Relaxed structures from a DFT study of interstitial Na at the coherent twin boundary on (111) in ZnTe (F-43m)

They can include metastable forms and reference structures, such as a clean host or a free molecule. Learned potentials proposed many of the starting structures, and made any amorphous part.

A guest at one site (NaTe120Zn120, charge +1), relaxed in r2SCAN:
241
Lattice="12.9704 -7.4884 0 0 14.9769 0 0 0 35.3345" pbc="T T T"
Na 2.162 1.249 1.744
Te 10.797 -3.736 2.628
Te 8.675 0.001 2.626
Te 12.957 0.026 2.626
Te 10.794 3.722 2.626
Te 6.497 3.752 2.628
Te 4.337 7.514 2.626
Te 8.619 7.489 2.626
Te 2.162 11.221 2.628
Te 6.5 11.211 2.626
Te 4.441 -0.066 2.68
Te 2.162 3.881 2.68
Te 12.853 7.422 2.68
Zn 10.823 -1.246 3.538
Zn 8.64 2.485 3.538
Zn 12.963 2.51 3.538
Zn 6.471 6.243 3.538
Zn 4.331 9.999 3.538
Zn 8.654 9.973 3.538
Zn 12.922 -4.963 3.567
Zn 6.629 -1.329 3.587
Zn 4.372 2.525 3.567
Zn 10.665 6.159 3.587
Zn 2.162 6.407 3.587
Zn 2.162 13.675 3.567
Te 8.646 -4.992 6.173
Te 12.969 -4.99 6.188
Te 6.497 -1.254 6.2
Te 2.162 -1.249 6.189
Te 10.81 -1.246 6.174
Te 4.326 2.498 6.189
Te 8.648 2.496 6.174
Te 6.485 6.243 6.174
Te 10.797 6.235 6.2
Te 2.162 6.255 6.2
Te -0.001 9.985 6.174
Te 4.325 9.986 6.173
Zn 8.662 -2.503 7.086
Zn 12.964 -2.487 7.077
Zn 2.162 1.249 7.078
Zn 10.809 1.249 7.073
Zn 6.496 1.251 7.077
Zn 4.33 5.001 7.077
Zn 8.633 4.985 7.086
Zn 12.967 4.984 7.077
Zn 6.486 8.738 7.073
Zn 10.799 8.74 7.077
Zn 2.162 8.754 7.086
Zn 4.327 12.472 7.077
Te 10.809 -6.241 9.72
Te 4.325 -2.496 9.72
Te 8.652 -2.499 9.727
Te 2.162 1.248 9.72
Te 6.486 1.247 9.72
Te 10.809 1.248 9.718
Te 0.001 4.993 9.72
Te 4.323 4.993 9.72
Te 8.642 4.99 9.727
Te 2.162 8.742 9.727
Te 6.485 8.737 9.718
Te -0.001 12.481 9.72
Zn 2.162 -1.249 10.611
Zn 6.488 -1.249 10.611
Zn 10.811 -1.246 10.613
Zn -0.001 2.497 10.611
Zn 4.325 2.497 10.611
Zn 8.648 2.493 10.613
Zn 12.968 2.498 10.613
Zn 2.162 6.243 10.611
Zn 6.483 6.242 10.613
Zn 10.806 6.239 10.611
Zn 4.327 9.986 10.613
Zn 8.647 9.982 10.613
Te 8.648 -4.993 13.249
Te 2.163 -1.248 13.246
Te 6.486 -1.248 13.247
Te 10.81 -1.248 13.249
Te 0.001 2.496 13.246
Te 4.324 2.496 13.246
Te 8.648 2.495 13.249
Te 2.162 6.241 13.247
Te 6.485 6.241 13.249
Te 10.809 6.24 13.247
Te 0 9.985 13.249
Te 4.325 9.985 13.249
Zn 6.487 -3.744 14.131
Zn 10.809 -3.744 14.129
Zn 0 0 14.129
Zn 4.324 0 14.129
Zn 8.648 -0.001 14.131
Zn 2.162 3.745 14.129
Zn 6.486 3.744 14.13
Zn 10.809 3.744 14.131
Zn 0.001 7.489 14.131
Zn 4.324 7.489 14.131
Zn 8.648 7.488 14.13
Zn 2.162 11.233 14.129
Te 6.486 -3.744 16.771
Te 10.809 -3.745 16.771
Te 0.001 0 16.77
Te 4.324 0 16.77
Te 8.647 -0.001 16.771
Te 2.162 3.744 16.77
Te 6.485 3.744 16.771
Te 10.809 3.744 16.771
Te 0.001 7.488 16.771
Te 4.323 7.488 16.771
Te 8.648 7.488 16.771
Te 2.162 11.233 16.771
Zn 2.162 1.248 17.65
Zn 10.809 1.248 17.649
Zn 6.486 8.736 17.649
Zn 10.809 -6.241 17.65
Zn 4.324 -2.496 17.65
Zn 8.648 -2.497 17.651
Zn 6.485 1.248 17.65
Zn 0.001 4.992 17.65
Zn 4.324 4.992 17.65
Zn 8.647 4.992 17.651
Zn 2.162 8.737 17.65
Zn 0 12.481 17.65
Te 10.809 -6.241 20.295
Te 4.324 -2.496 20.295
Te 8.648 -2.496 20.295
Te 2.162 1.248 20.295
Te 6.486 1.248 20.295
Te 10.809 1.248 20.293
Te 0.001 4.992 20.295
Te 4.324 4.992 20.295
Te 8.647 4.992 20.295
Te 2.162 8.737 20.295
Te 6.486 8.736 20.293
Te 0.001 12.481 20.295
Zn 8.647 -4.993 21.17
Zn 2.162 -1.248 21.171
Zn 6.486 -1.248 21.171
Zn 10.809 -1.248 21.17
Zn 0.001 2.496 21.171
Zn 4.324 2.496 21.171
Zn 8.648 2.496 21.17
Zn 2.162 6.241 21.171
Zn 6.486 6.241 21.17
Zn 10.809 6.24 21.171
Zn 0 9.984 21.17
Zn 4.325 9.984 21.17
Te 8.646 -4.993 23.818
Te 2.162 -1.249 23.819
Te 6.486 -1.248 23.819
Te 10.809 -1.246 23.818
Te 0 2.497 23.819
Te 4.324 2.497 23.819
Te 8.649 2.496 23.818
Te 2.162 6.241 23.819
Te 6.486 6.242 23.818
Te 10.808 6.24 23.819
Te -0.001 9.984 23.818
Te 4.325 9.984 23.818
Zn 6.485 -3.744 24.698
Zn 10.806 -3.743 24.692
Zn -0.001 0 24.695
Zn 4.324 0 24.695
Zn 8.647 0 24.698
Zn 2.162 3.745 24.695
Zn 6.488 3.746 24.692
Zn 10.809 3.744 24.698
Zn 0 7.488 24.698
Zn 4.324 7.488 24.698
Zn 8.647 7.489 24.698
Zn 2.162 11.23 24.692
Te 6.484 -3.743 27.361
Te 10.801 -3.739 27.353
Te -0.001 0 27.358
Te 4.325 0 27.358
Te 8.647 0.002 27.361
Te 2.162 3.746 27.358
Te 6.493 3.75 27.354
Te 10.81 3.745 27.361
Te 0 7.488 27.361
Te 4.324 7.488 27.361
Te 8.648 7.49 27.361
Te 2.162 11.225 27.354
Zn 8.645 -4.991 28.237
Zn 12.962 -4.986 28.216
Zn 6.486 -1.247 28.236
Zn 10.808 -1.246 28.237
Zn 4.332 2.502 28.216
Zn 8.649 2.497 28.237
Zn 2.162 6.242 28.236
Zn 6.487 6.243 28.237
Zn 10.808 6.241 28.236
Zn 0 9.984 28.237
Zn 4.325 9.984 28.237
Zn 2.162 13.72 28.216
Te 8.644 -4.99 30.891
Te 12.949 -4.979 30.87
Te 6.488 -1.249 30.891
Te 10.807 -1.245 30.891
Te 4.345 2.51 30.871
Te 8.65 2.498 30.891
Te 2.162 6.245 30.891
Te 6.487 6.243 30.891
Te 10.806 6.24 30.891
Te -0.001 9.983 30.891
Te 4.324 9.983 30.891
Te 2.162 13.705 30.871
Zn 2.162 1.249 31.592
Zn 4.333 -2.5 31.761
Zn 8.65 -2.497 31.768
Zn 6.494 1.244 31.761
Zn 10.809 1.249 31.769
Zn 0.001 5.004 31.761
Zn 4.323 5.004 31.761
Zn 8.644 4.992 31.768
Zn 12.961 4.988 31.761
Zn 2.162 8.741 31.768
Zn 6.485 8.738 31.768
Zn 10.8 8.732 31.761
Te 2.162 1.25 34.285
Te 8.648 -2.495 34.424
Te 12.956 -2.484 34.42
Te 10.809 1.25 34.424
Te 6.502 1.256 34.42
Te 4.338 5.005 34.42
Te 8.645 4.993 34.424
Te 12.968 4.976 34.42
Te 2.162 8.739 34.424
Te 6.485 8.738 34.424
Te 10.792 8.745 34.42
Te 4.326 12.464 34.42
Zn 6.496 -3.747 35.308
Zn 10.804 -3.74 35.313
Zn 4.376 -0.029 35.272
Zn 8.657 -0.006 35.308
Zn 6.49 3.748 35.313
Zn 10.797 3.741 35.308
Zn 2.162 3.806 35.272
Zn 0.002 7.502 35.308
Zn 4.322 7.502 35.308
Zn 8.637 7.482 35.308
Zn 12.918 7.46 35.272
Zn 2.161 11.228 35.313

A guest at one site (NaTe120Zn120, charge +1), relaxed in r2SCAN:
241
Lattice="12.9704 -7.4884 0 0 14.9769 0 0 0 35.3345" pbc="T T T"
Te 6.484 -3.744 2.619
Te 10.801 -3.74 2.612
Te -0.001 -0.001 2.616
Te 4.324 -0.001 2.616
Te 8.646 0.001 2.619
Te 2.162 3.745 2.616
Te 6.493 3.749 2.612
Te 10.81 3.744 2.62
Te -0.001 7.488 2.619
Te 4.324 7.488 2.619
Te 8.647 7.49 2.62
Te 2.162 11.224 2.612
Zn 8.645 -4.992 3.492
Zn 12.962 -4.987 3.469
Zn 6.486 -1.248 3.489
Zn 10.807 -1.246 3.491
Zn 4.332 2.501 3.469
Zn 8.649 2.496 3.492
Zn 2.162 6.241 3.489
Zn 6.486 6.242 3.492
Zn 10.808 6.24 3.489
Zn -0.001 9.983 3.492
Zn 4.324 9.983 3.492
Zn 2.162 13.719 3.47
Te 8.645 -4.991 6.147
Te 12.949 -4.98 6.126
Te 6.488 -1.249 6.145
Te 10.807 -1.246 6.147
Te 4.346 2.509 6.126
Te 8.65 2.498 6.147
Te 2.162 6.244 6.145
Te 6.488 6.242 6.147
Te 10.807 6.239 6.145
Te 0 9.982 6.147
Te 4.324 9.982 6.147
Te 2.162 13.704 6.127
Zn 2.163 1.249 6.852
Zn 4.334 -2.501 7.022
Zn 8.649 -2.496 7.029
Zn 6.495 1.243 7.022
Zn 10.809 1.249 7.029
Zn 0.001 5.003 7.021
Zn 4.324 5.003 7.022
Zn 8.646 4.992 7.029
Zn 12.962 4.988 7.022
Zn 2.163 8.738 7.029
Zn 6.486 8.737 7.03
Zn 10.8 8.731 7.022
Te 2.163 1.248 9.557
Te 8.646 -2.495 9.695
Te 12.968 -2.478 9.691
Te 6.504 1.242 9.691
Te 10.81 1.249 9.696
Te 4.328 5.01 9.692
Te 8.65 4.994 9.695
Te 12.958 4.981 9.692
Te 2.163 8.734 9.695
Te 6.486 8.737 9.696
Te 10.793 8.731 9.691
Te 4.338 12.469 9.691
Zn 12.918 -4.961 10.548
Zn 4.378 2.527 10.547
Zn 2.163 13.668 10.548
Zn 8.638 -4.984 10.583
Zn 6.49 -1.25 10.587
Zn 10.798 -1.243 10.583
Zn 8.658 2.505 10.583
Zn 2.162 6.245 10.587
Zn 6.498 6.245 10.583
Zn 10.806 6.239 10.588
Zn 0.003 9.972 10.583
Zn 4.322 9.972 10.584
Na 2.163 1.249 12.35
Te 6.498 -1.254 13.235
Te 10.796 -1.224 13.234
Te 8.676 2.498 13.234
Te 12.959 2.473 13.234
Te 10.798 6.235 13.235
Te 2.163 6.254 13.235
Te 6.501 6.264 13.234
Te 4.338 9.961 13.234
Te 8.62 9.986 13.234
Te 12.854 -4.924 13.288
Te 4.442 2.564 13.287
Te 2.163 13.594 13.288
Zn 8.641 0.014 14.145
Zn 12.964 -0.012 14.146
Zn 10.825 3.744 14.146
Zn 4.333 7.476 14.145
Zn 8.655 7.502 14.146
Zn 6.472 11.233 14.146
Zn 10.666 -3.661 14.194
Zn 4.373 -0.027 14.175
Zn 2.163 3.801 14.174
Zn 6.629 3.827 14.195
Zn 12.923 7.461 14.174
Zn 2.163 11.068 14.195
Te 6.485 -3.744 16.781
Te 10.797 -3.737 16.808
Te -0.001 0 16.796
Te 4.326 -0.001 16.796
Te 8.648 0.002 16.781
Te 2.162 3.747 16.796
Te 10.81 3.744 16.781
Te 6.498 3.752 16.808
Te 0 7.489 16.781
Te 4.325 7.489 16.781
Te 8.647 7.49 16.781
Te 2.162 11.22 16.809
Zn 8.633 -2.487 17.689
Zn 12.968 -2.486 17.68
Zn 2.163 1.249 17.68
Zn 6.496 1.246 17.679
Zn 10.809 1.249 17.674
Zn 4.327 5.002 17.68
Zn 8.662 5.001 17.689
Zn 12.964 4.986 17.68
Zn 2.162 8.721 17.689
Zn 6.485 8.737 17.674
Zn 10.8 8.735 17.68
Zn 4.331 12.474 17.68
Te 10.808 -6.239 20.314
Te 4.323 -2.496 20.314
Te 8.643 -2.493 20.32
Te 2.162 1.249 20.313
Te 6.486 1.249 20.314
Te 10.809 1.249 20.31
Te -0.001 4.993 20.314
Te 4.325 4.993 20.314
Te 8.651 4.995 20.32
Te 2.162 8.732 20.32
Te 6.485 8.737 20.31
Te 0 12.48 20.315
Zn 8.645 -4.992 21.2
Zn 2.162 -1.249 21.2
Zn 6.482 -1.246 21.204
Zn 10.807 -1.246 21.2
Zn -0.001 2.497 21.199
Zn 4.325 2.497 21.199
Zn 8.649 2.497 21.2
Zn 2.162 6.237 21.204
Zn 6.486 6.243 21.2
Zn 10.812 6.243 21.204
Zn -0.001 9.983 21.2
Zn 4.324 9.983 21.2
Te 8.646 -4.992 23.837
Te 2.161 -1.248 23.837
Te 6.483 -1.247 23.84
Te 10.808 -1.247 23.837
Te -0.001 2.496 23.837
Te 4.323 2.496 23.836
Te 8.647 2.496 23.837
Te 2.161 6.239 23.84
Te 6.485 6.241 23.837
Te 10.809 6.241 23.84
Te -0.001 9.985 23.837
Te 4.323 9.985 23.837
Zn 6.484 -3.744 24.726
Zn 10.808 -3.744 24.725
Zn 0 0.001 24.726
Zn 4.322 0.001 24.726
Zn 8.646 0.001 24.726
Zn 2.161 3.743 24.726
Zn 6.485 3.745 24.725
Zn 10.808 3.744 24.726
Zn -0.001 7.489 24.726
Zn 4.323 7.489 24.726
Zn 8.646 7.489 24.726
Zn 2.161 11.233 24.725
Te 6.484 -3.744 27.376
Te 10.808 -3.744 27.376
Te 0 0.001 27.377
Te 4.322 0.001 27.376
Te 8.646 0 27.376
Te 2.161 3.744 27.376
Te 6.484 3.744 27.375
Te 10.808 3.744 27.376
Te -0.001 7.489 27.376
Te 4.323 7.489 27.376
Te 8.646 7.489 27.376
Te 2.161 11.233 27.376
Zn 8.646 -4.992 28.26
Zn 2.161 -1.248 28.26
Zn 6.484 -1.248 28.259
Zn 10.808 -1.248 28.26
Zn -0.001 2.497 28.26
Zn 4.323 2.497 28.26
Zn 8.646 2.497 28.26
Zn 2.161 6.24 28.259
Zn 6.484 6.241 28.26
Zn 10.808 6.241 28.259
Zn -0.001 9.985 28.26
Zn 4.323 9.985 28.26
Te 8.646 -4.992 30.903
Te 2.161 -1.248 30.903
Te 6.484 -1.248 30.902
Te 10.807 -1.248 30.902
Te -0.001 2.496 30.903
Te 4.323 2.496 30.903
Te 8.646 2.496 30.903
Te 2.161 6.24 30.901
Te 6.485 6.241 30.903
Te 10.808 6.241 30.902
Te -0.001 9.984 30.903
Te 4.323 9.984 30.903
Zn 10.807 -6.24 31.778
Zn 4.323 -2.496 31.778
Zn 8.645 -2.495 31.777
Zn 2.161 1.248 31.778
Zn 6.485 1.248 31.778
Zn 10.808 1.248 31.779
Zn -0.001 4.993 31.778
Zn 4.323 4.993 31.778
Zn 8.647 4.993 31.777
Zn 2.161 8.735 31.777
Zn 6.484 8.737 31.779
Zn -0.001 12.48 31.778
Te 10.807 -6.24 34.426
Te 4.323 -2.497 34.426
Te 8.644 -2.495 34.425
Te 12.969 -2.496 34.426
Te 2.161 1.248 34.427
Te 6.485 1.249 34.426
Te 10.808 1.248 34.428
Te 4.323 4.993 34.426
Te 8.649 4.994 34.426
Te 2.161 8.733 34.425
Te 6.485 8.737 34.428
Te -0.001 12.48 34.426
Zn 6.484 -3.744 35.301
Zn 10.805 -3.743 35.295
Zn -0.001 0 35.298
Zn 4.323 0 35.298
Zn 8.646 0.001 35.301
Zn 2.161 3.745 35.297
Zn 6.487 3.746 35.295
Zn 10.809 3.744 35.301
Zn -0.001 7.488 35.301
Zn 4.323 7.488 35.301
Zn 8.646 7.489 35.301
Zn 2.161 11.229 35.295

A guest at one site (NaTe120Zn120, charge +1), relaxed in r2SCAN:
241
Lattice="12.9704 -7.4884 0 0 14.9769 0 0 0 35.3345" pbc="T T T"
Te 0.001 0.001 2.481
Te 6.487 -3.744 2.62
Te 10.794 -3.732 2.617
Te 4.341 0.008 2.617
Te 8.648 0.001 2.621
Te 6.484 3.744 2.62
Te 10.806 3.727 2.617
Te 2.177 3.756 2.617
Te 0 7.49 2.62
Te 4.324 7.489 2.621
Te 8.63 7.496 2.617
Te 2.164 11.215 2.616
Zn 8.642 -4.988 3.51
Zn 2.215 -1.278 3.466
Zn 6.496 -1.255 3.505
Zn 10.811 -1.235 3.505
Zn 4.329 2.5 3.51
Zn 8.636 2.492 3.505
Zn 0 2.557 3.467
Zn 6.476 6.233 3.505
Zn 10.757 6.211 3.465
Zn 2.161 6.253 3.505
Zn 0 9.979 3.509
Zn 4.335 9.981 3.505
Na 0 0 5.275
Te 8.635 -4.984 6.159
Te 2.28 -1.316 6.207
Te 6.514 -1.248 6.157
Te 10.796 -1.223 6.157
Te 4.337 2.504 6.159
Te 8.633 2.473 6.157
Te 0.001 2.633 6.208
Te 6.458 6.24 6.157
Te 10.691 6.173 6.207
Te 2.175 6.266 6.157
Te 0.001 9.97 6.159
Te 4.339 9.962 6.157
Zn 10.761 -6.212 7.1
Zn 4.468 -2.578 7.123
Zn 8.663 -2.494 7.076
Zn 6.48 1.235 7.076
Zn 2.211 1.277 7.099
Zn 10.8 1.261 7.075
Zn 8.504 4.91 7.123
Zn 4.309 4.995 7.075
Zn 0.001 5.158 7.123
Zn 2.171 8.749 7.075
Zn 6.492 8.723 7.075
Zn 0 12.425 7.1
Te 10.807 -6.239 9.73
Te 4.339 -2.505 9.745
Te 8.653 -2.496 9.721
Te 2.164 1.249 9.73
Te 6.482 1.244 9.72
Te 10.806 1.253 9.72
Te 0 5.01 9.745
Te 4.318 4.992 9.72
Te 8.632 4.984 9.745
Te 2.164 8.742 9.72
Te 6.488 8.732 9.72
Te 0 12.479 9.73
Zn 8.64 -4.988 10.621
Zn 2.167 -1.25 10.615
Zn 6.499 -1.246 10.627
Zn 10.801 -1.237 10.627
Zn 0 2.502 10.615
Zn 4.33 2.5 10.621
Zn 8.642 2.483 10.627
Zn 6.471 6.242 10.627
Zn 10.804 6.238 10.615
Zn 2.17 6.252 10.627
Zn 0 9.976 10.621
Zn 4.329 9.972 10.626
Te 2.164 -1.249 13.248
Te 0 2.499 13.248
Te 10.807 6.239 13.248
Te 8.647 -4.992 13.253
Te 6.489 -1.248 13.258
Te 10.807 -1.245 13.258
Te 4.324 2.496 13.253
Te 8.645 2.493 13.258
Te 2.164 6.244 13.258
Te 6.482 6.241 13.258
Te 0 9.985 13.253
Te 4.325 9.982 13.258
Zn 6.486 -3.745 14.142
Zn 10.808 -3.743 14.138
Zn 0 0 14.132
Zn 4.325 0 14.138
Zn 8.647 0 14.149
Zn 2.162 3.746 14.138
Zn 6.485 3.744 14.142
Zn 10.808 3.743 14.138
Zn 0 7.489 14.142
Zn 4.324 7.489 14.149
Zn 8.646 7.489 14.138
Zn 2.163 11.231 14.138
Te 6.486 -3.745 16.779
Te 10.809 -3.744 16.776
Te 0 0 16.771
Te 4.323 0 16.776
Te 8.647 0 16.784
Te 2.161 3.744 16.776
Te 6.484 3.744 16.779
Te 10.808 3.745 16.776
Te 0 7.489 16.779
Te 4.323 7.488 16.784
Te 8.647 7.488 16.776
Te 2.162 11.233 16.776
Zn 10.809 -6.241 17.658
Zn 4.323 -2.496 17.66
Zn 8.647 -2.497 17.662
Zn 2.161 1.248 17.658
Zn 6.483 1.248 17.662
Zn 10.809 1.249 17.662
Zn 0 4.993 17.66
Zn 4.322 4.991 17.662
Zn 8.647 4.992 17.66
Zn 2.161 8.738 17.661
Zn 6.486 8.736 17.662
Zn 0 12.482 17.658
Te 10.809 -6.241 20.3
Te 4.323 -2.496 20.301
Te 8.647 -2.497 20.302
Te 2.161 1.248 20.3
Te 6.484 1.248 20.302
Te 10.809 1.249 20.302
Te 0 4.993 20.301
Te 4.323 4.992 20.302
Te 8.647 4.992 20.301
Te 2.161 8.737 20.302
Te 6.486 8.736 20.302
Te 0 12.481 20.299
Zn 8.648 -4.993 21.181
Zn 2.161 -1.248 21.18
Zn 6.485 -1.248 21.18
Zn 10.809 -1.248 21.18
Zn 0 2.496 21.18
Zn 4.322 2.496 21.181
Zn 8.646 2.496 21.18
Zn 2.161 6.241 21.18
Zn 6.485 6.24 21.18
Zn 10.809 6.24 21.18
Zn 0 9.986 21.181
Zn 4.324 9.985 21.18
Te 8.647 -4.992 23.825
Te 2.161 -1.248 23.824
Te 6.485 -1.248 23.825
Te 10.808 -1.248 23.825
Te 0 2.496 23.824
Te 4.323 2.496 23.825
Te 8.647 2.496 23.825
Te 2.162 6.241 23.825
Te 6.485 6.241 23.824
Te 10.808 6.24 23.824
Te 0 9.985 23.825
Te 4.323 9.984 23.824
Zn 6.484 -3.744 24.705
Zn 10.808 -3.744 24.706
Zn 0 0 24.706
Zn 4.323 0 24.706
Zn 8.646 0 24.707
Zn 2.161 3.745 24.706
Zn 6.485 3.745 24.705
Zn 10.808 3.744 24.706
Zn 0 7.488 24.705
Zn 4.323 7.489 24.707
Zn 8.646 7.488 24.706
Zn 2.162 11.233 24.706
Te 6.483 -3.742 27.363
Te 10.808 -3.743 27.364
Te 0 0.001 27.365
Te 4.324 0.001 27.364
Te 8.647 0.001 27.366
Te 2.162 3.745 27.364
Te 6.488 3.746 27.363
Te 10.809 3.744 27.364
Te 0 7.486 27.363
Te 4.323 7.489 27.366
Te 8.646 7.489 27.364
Te 2.162 11.233 27.364
Zn 8.644 -4.99 28.237
Zn 2.162 -1.248 28.24
Zn 6.485 -1.247 28.243
Zn 10.808 -1.248 28.243
Zn 0 2.498 28.24
Zn 4.326 2.498 28.237
Zn 8.648 2.497 28.243
Zn 2.162 6.24 28.243
Zn 6.485 6.241 28.243
Zn 10.808 6.241 28.24
Zn 0 9.982 28.237
Zn 4.323 9.985 28.243
Te 8.639 -4.987 30.886
Te 2.163 -1.248 30.89
Te 6.485 -1.246 30.894
Te 10.808 -1.249 30.894
Te 0 2.498 30.891
Te 4.331 2.501 30.886
Te 8.648 2.497 30.894
Te 2.162 6.24 30.894
Te 6.486 6.242 30.894
Te 10.808 6.24 30.89
Te 0 9.977 30.886
Te 4.322 9.985 30.894
Zn 10.801 -6.235 31.744
Zn 2.17 1.254 31.744
Zn 0 12.472 31.744
Zn 4.324 -2.496 31.765
Zn 8.646 -2.494 31.766
Zn 6.487 1.249 31.766
Zn 10.808 1.247 31.765
Zn 0 4.994 31.765
Zn 4.325 4.994 31.766
Zn 8.646 4.993 31.765
Zn 2.163 8.735 31.765
Zn 6.483 8.737 31.766
Te 10.787 -6.227 34.401
Te 4.327 -2.497 34.422
Te 8.645 -2.494 34.422
Te 6.488 1.25 34.422
Te 10.808 1.246 34.421
Te 2.184 1.261 34.401
Te 0 4.996 34.422
Te 4.326 4.995 34.421
Te 8.644 4.991 34.422
Te 2.162 8.734 34.421
Te 6.482 8.738 34.421
Te 0 12.457 34.401
Zn 0 0.001 35.122
Zn 6.488 -3.745 35.299
Zn 10.809 -3.733 35.292
Zn 4.333 -0.005 35.292
Zn 8.647 0.001 35.3
Zn 6.483 3.744 35.298
Zn 10.8 3.74 35.292
Zn 2.162 3.755 35.292
Zn 0 7.492 35.299
Zn 4.324 7.489 35.299
Zn 8.638 7.484 35.292
Zn 2.171 11.228 35.292
